Relaxed surfaces of ZnMg3O8 (R-3)

Miller indices refer to the conventional cell with roughly a = 6.8 Å, c = 8.4 Å. A slab's termination, or an adsorbate's site, needn't be the most stable one. Unless it was free, the lattice is the bulk crystal's, which may come from another functional.

A (10-11) slab (9 Mg, 24 O and 3 Zn atoms), relaxed in r2SCAN with the first 12 atoms held:
36
Lattice="4.845 0 0 0.0075 4.845 0 0 0 27.2963" pbc="T T F"
O 4.416 2.842 12.007
O 2.011 4.413 12.005
Zn 0 0 12.44
Mg 2.426 2.423 12.44
O 2.841 0.432 12.874
O 0.437 2.003 12.872
O 2.853 2.849 14.433
O 0.436 4.407 14.443
Mg 4.845 2.419 14.862
Mg 2.426 4.841 14.862
O 4.409 0.43 15.281
O 1.992 1.989 15.291
O 4.353 2.893 7.176
O 1.934 4.397 7.177
Mg 2.426 2.465 7.651
Zn 0.015 4.804 7.659
O 2.84 0.445 7.954
O 0.417 1.998 7.955
O 2.862 2.858 9.607
O 0.45 4.412 9.632
Mg 2.433 0.011 10.003
Mg 0.009 2.417 10.003
O 4.41 0.442 10.445
O 1.993 1.992 10.449
O 4.404 2.84 16.846
O 1.999 4.403 16.847
Mg 2.423 2.423 17.297
Zn 0.008 4.827 17.304
O 2.846 0.428 17.691
O 0.433 1.99 17.69
O 2.828 2.852 19.333
O 0.409 4.398 19.384
Mg 2.411 0.027 19.64
Mg 4.829 2.373 19.639
O 4.327 0.458 20.14
O 1.911 1.951 20.101

A (10-11) slab (18 Mg, 48 O and 6 Zn atoms), relaxed in r2SCAN:
72
Lattice="6.8467 0 0 0 6.8572 0 0 0 28.8551" pbc="T T F"
O 4.982 1.089 7.443
O 5.082 5.401 7.39
Mg 3.509 6.639 7.386
Zn 6.422 6.75 7.361
O 1.41 6.047 7.524
O 1.658 0.678 7.576
O 6.845 2.78 9.225
O 2.746 3.431 9.165
Mg 5.121 1.727 9.413
O 3.416 6.208 9.362
O 6.272 6.845 9.401
Mg 1.696 1.698 9.502
Mg 5.142 5.088 9.452
Mg 1.687 5.148 9.558
O 3.998 3.419 9.927
O 3.416 0.664 10.038
O 6.842 4.048 9.978
O 0.657 6.852 10.159
O 5.713 1.73 11.573
O 1.716 2.315 11.583
O 2.3 5.14 11.601
O 5.141 5.726 11.586
Zn 3.428 3.426 11.949
Mg 3.43 0.009 11.982
Zn 6.83 0.012 12.039
Mg 6.837 3.431 11.965
O 4.526 1.73 12.448
O 5.124 4.529 12.442
O 1.725 1.131 12.455
O 1.106 5.123 12.464
O 6.244 0.015 14.009
O 6.845 2.836 13.991
O 2.824 3.443 13.997
O 3.428 6.27 13.995
Mg 1.712 1.73 14.428
Mg 5.135 1.73 14.428
Mg 1.712 5.159 14.428
Mg 5.135 5.159 14.428
O 4.026 3.445 14.846
O 0.6 0.017 14.858
O 3.425 0.624 14.864
O 6.842 4.047 14.86
O 5.744 1.73 16.408
O 1.698 2.33 16.4
O 2.317 5.194 16.392
O 5.146 5.788 16.413
Zn 3.44 3.448 16.816
Mg 3.433 0.029 16.89
Zn 6.842 0.034 16.907
Mg 6.84 3.451 16.873
O 1.708 1.145 17.272
O 4.557 1.73 17.282
O 5.129 4.591 17.269
O 1.123 5.177 17.254
O 2.766 3.465 18.697
O 0.007 2.796 18.817
O 6.272 0.041 18.928
O 3.428 6.269 18.877
Mg 1.737 5.169 19.297
Mg 5.149 1.733 19.442
Mg 1.727 1.763 19.353
Mg 5.128 5.23 19.403
O 3.998 3.472 19.455
O 0.008 4.109 19.493
O 3.425 0.68 19.63
O 0.677 0.029 19.691
O 1.766 2.782 21.279
O 2.014 4.27 21.331
O 5.288 2.371 21.413
Zn 3.848 3.568 21.494
Mg 6.761 3.678 21.469
O 5.188 4.917 21.465

A (11-23) slab (15 Mg, 40 O and 5 Zn atoms), relaxed in r2SCAN with the first 28 atoms held:
60
Lattice="4.845 0 0 0.0075 10.8272 0 0 0 27.0161" pbc="T T F"
O 0.437 1.985 11.182
O 2 7.388 11.184
O 0.436 4.838 11.511
O 2.011 10.247 11.496
Zn 0 0 11.692
Mg 2.426 5.414 11.692
O 2.841 0.58 11.887
O 4.416 5.989 11.872
O 2.853 3.439 12.2
O 4.416 8.842 12.201
Mg 4.845 3.247 12.776
Mg 2.426 8.661 12.776
O 1.992 3.055 13.352
O 0.437 8.479 13.35
O 0.429 0.505 13.679
O 2.004 5.914 13.664
Mg 2.419 1.081 13.86
Zn 4.845 6.494 13.86
O 4.409 1.656 14.04
O 2.841 7.075 14.055
O 4.408 4.51 14.369
O 2.853 9.934 14.368
Mg 2.419 4.328 14.944
Mg 4.845 9.741 14.944
O 0.43 4.146 15.518
O 1.992 9.549 15.52
O 1.996 1.581 15.832
O 0.429 7 15.847
O 1.9 8.011 7.254
Zn 4.799 8.418 7.557
O 2.903 9.074 7.592
O 4.352 6.513 7.844
Mg 2.409 6.442 8.47
O 0.409 6.18 8.987
O 1.929 3.686 9.33
O 0.455 9.162 9.366
Mg 2.478 9.564 9.527
Zn 4.847 4.26 9.605
O 2.827 4.83 9.675
O 4.371 10.248 9.785
O 2.885 7.671 10.035
O 4.357 2.377 10.076
Mg 0.019 7.549 10.613
Mg 2.423 2.247 10.671
Mg 2.413 7.543 15.935
Zn 4.834 2.178 16.027
O 4.342 8.132 16.15
O 2.827 2.744 16.238
O 4.487 0.178 16.533
O 2.797 5.646 16.551
Mg 4.798 5.406 17.04
Mg 2.497 0.051 17.081
O 0.576 10.598 17.63
O 1.875 5.302 17.677
O 0.308 2.906 18.025
Mg 2.328 3.386 18.139
O 4.214 4.005 18.354
O 3.113 0.626 18.929
Mg 0.171 1.16 18.948
O 2.101 1.68 19.211

A (3-1-21) slab (15 Mg, 40 O and 5 Zn atoms), relaxed in r2SCAN with the first 28 atoms held:
60
Lattice="4.845 0 0 0.0224 10.8405 0 0 0 27.0034" pbc="T T F"
O 2 2.677 11.182
O 0.452 8.105 11.189
O 0.443 5.219 11.504
O 2.026 10.649 11.491
Zn 0 0 12.073
Mg 2.434 5.42 12.073
O 4.424 5.621 12.641
O 2.841 0.192 12.654
O 4.416 2.736 12.956
O 2.868 8.164 12.963
Mg 2.426 2.167 13.155
Mg 4.86 7.587 13.155
O 2.007 7.011 13.347
O 0.437 1.599 13.355
O 2.011 4.142 13.656
O 0.451 9.553 13.669
Zn 4.853 4.334 14.238
Mg 2.441 9.754 14.238
O 2.849 4.526 14.82
O 4.431 9.955 14.807
O 2.853 1.657 15.129
O 4.423 7.07 15.121
Mg 4.845 1.081 15.321
Mg 2.434 6.501 15.321
O 1.992 0.505 15.513
O 0.444 5.933 15.52
O 0.436 3.047 15.835
O 2.019 8.476 15.822
O 2.126 2.797 7.756
Zn 0.201 2.268 8.039
O 3.149 1.767 8.079
O 4.258 5.092 8.683
Mg 2.353 4.492 8.873
O 0.338 3.993 9.045
O 1.909 6.418 9.324
O 0.573 0.883 9.387
Mg 2.515 1.15 9.938
Zn 4.838 6.513 9.971
O 4.498 1.291 10.486
O 2.815 6.747 10.464
O 2.851 3.832 10.776
O 4.367 9.232 10.882
Mg 4.848 3.273 10.998
Mg 2.437 8.644 11.08
Mg 2.43 3.325 16.338
Zn 0.034 8.642 16.395
O 4.357 3.464 16.935
O 2.89 8.761 16.976
O 4.356 0.504 17.225
O 2.835 5.919 17.324
Mg 4.839 5.36 17.403
Mg 2.488 10.654 17.476
O 1.925 4.778 17.654
O 0.461 10.264 17.659
O 0.421 7.258 18.056
Mg 2.422 7.529 18.533
O 4.344 7.573 19.192
Mg 4.82 9.474 19.429
O 2.913 10.14 19.389
O 1.921 9.077 19.75

A (21-31) slab (15 Mg, 40 O and 5 Zn atoms), relaxed in r2SCAN with the first 27 atoms held:
60
Lattice="4.845 0 0 -0.0224 10.8405 0 0 0 27.0024" pbc="T T F"
O 1.977 6.002 11.181
O 2.819 8.873 11.491
O 0.406 10.666 11.564
O 4.401 2.684 11.89
Mg 2.411 3.258 12.072
Zn 4.823 8.678 12.072
O 0.422 3.833 12.253
O 4.394 6.691 12.579
O 1.981 8.483 12.652
O 2.846 0.515 12.962
Mg 4.838 1.091 13.154
Mg 2.404 6.511 13.154
O 1.985 1.667 13.346
O 2.826 4.539 13.656
O 0.414 6.331 13.73
O 4.386 9.19 14.056
Zn 4.83 4.344 14.237
Mg 2.396 9.764 14.237
O 0.407 10.339 14.418
O 4.402 2.357 14.744
O 1.989 4.149 14.818
O 2.831 7.021 15.128
Mg 2.411 2.177 15.32
Mg 4.823 7.597 15.32
O 1.97 8.174 15.512
O 2.834 0.205 15.822
O 0.421 1.997 15.895
O 1.672 5.849 7.755
Zn 4.612 6.268 7.979
O 2.698 6.89 8.031
O 4.263 4.352 8.232
Mg 2.316 4.221 8.844
O 2.807 2.324 9.305
O 0.32 4.013 9.373
O 4.471 7.054 9.814
Zn 4.736 2.118 9.968
Mg 2.458 7.524 9.95
O 0.566 8.132 10.186
O 4.368 0.219 10.441
O 1.945 1.932 10.458
O 2.824 4.839 10.771
Mg 4.83 5.401 10.995
Mg 2.422 0.04 11.065
O 4.392 4.888 16.251
Mg 2.373 5.375 16.323
Zn 4.807 0.027 16.404
O 0.459 6.033 16.537
O 4.376 8.865 16.935
O 1.934 10.732 16.964
O 2.842 2.754 17.327
Mg 0.017 3.278 17.416
Mg 2.381 8.856 17.496
O 1.95 3.918 17.628
O 0.467 8.53 18.047
O 4.372 0.702 18.42
Mg 2.348 1.152 18.522
O 0.439 1.836 18.743
O 2.888 9.357 19.399
Mg -0.011 9.878 19.394
O 1.901 10.431 19.746
